Relaxed point defects in MgIn2GeN4 (I-42m)

Each is one defect in a periodic cell, named by the atoms that it adds and removes. Nearby atoms may have rearranged, and its site needn't be the most stable one. Unless it was free, the lattice is the bulk crystal's, which may come from another functional.

One interstitial Au atom (AuGe8In16Mg8N32), relaxed in r2SCAN with the lattice free:
65
Lattice="-9.78 0 -0.0171 0 -9.7357 0 -4.8734 4.8679 9.3899" pbc="T T T"
Mg -4.924 -9.702 0.042
Ge -2.473 -7.238 0.001
Ge -2.442 -2.428 0.034
N -8.534 -6.215 0.917
N -1.343 -8.384 0.996
N -6.237 -8.34 1.024
N -3.603 -6.117 1.024
N -6.187 -3.503 0.955
N -8.446 -1.271 1.017
N -3.567 -1.294 1.028
N -1.33 -3.527 1.068
In -7.366 -4.888 2.037
In -9.811 -7.276 2.292
In -4.933 -7.21 2.332
In -2.456 -4.844 2.33
In -4.858 -2.472 2.304
In -9.769 -2.371 2.33
In -2.466 0.05 2.305
In -7.365 0.081 2.289
N -8.833 -3.964 3.395
N -5.787 -0.939 3.442
N -10.993 -6.042 3.605
N -10.92 -1.045 3.616
N -8.684 1.188 3.64
N -3.749 1.227 3.599
N -6.087 -5.808 3.663
N -3.741 -3.722 3.674
Ge -9.933 -4.896 4.606
Mg -7.339 -7.273 4.672
Mg -2.449 -7.303 4.681
Ge -4.745 -4.896 4.739
Mg -7.339 -4.226 4.672
Mg -2.449 -2.362 4.681
Au -7.339 -1.548 4.672
Ge -9.87 0.112 4.675
Ge -4.809 0.112 4.67
N -3.686 -6.042 5.74
N -8.592 -5.808 5.681
N -10.938 -3.722 5.671
N -3.758 -1.045 5.729
N -10.93 1.227 5.745
N -5.994 1.188 5.705
N -5.845 -3.964 5.95
N -8.891 -0.939 5.902
In -12.223 -4.844 7.014
In -9.82 -2.472 7.041
In -4.909 -2.371 7.015
In -12.212 0.05 7.04
In -9.745 2.526 7.012
In -7.313 0.081 7.055
In -4.868 2.459 7.052
In -7.312 -4.888 7.308
N -13.348 -3.527 8.277
N -11.111 -1.294 8.317
N -6.232 -1.271 8.328
N -13.335 1.352 8.348
N -8.441 1.396 8.32
N -11.075 3.619 8.321
N -8.492 -3.503 8.39
N -6.144 3.521 8.427
Ge -12.236 -2.428 9.31
Mg -9.754 0.034 9.303
Ge -12.205 2.498 9.344
Mg -14.632 -4.826 9.366
Mg -4.919 0.042 9.368
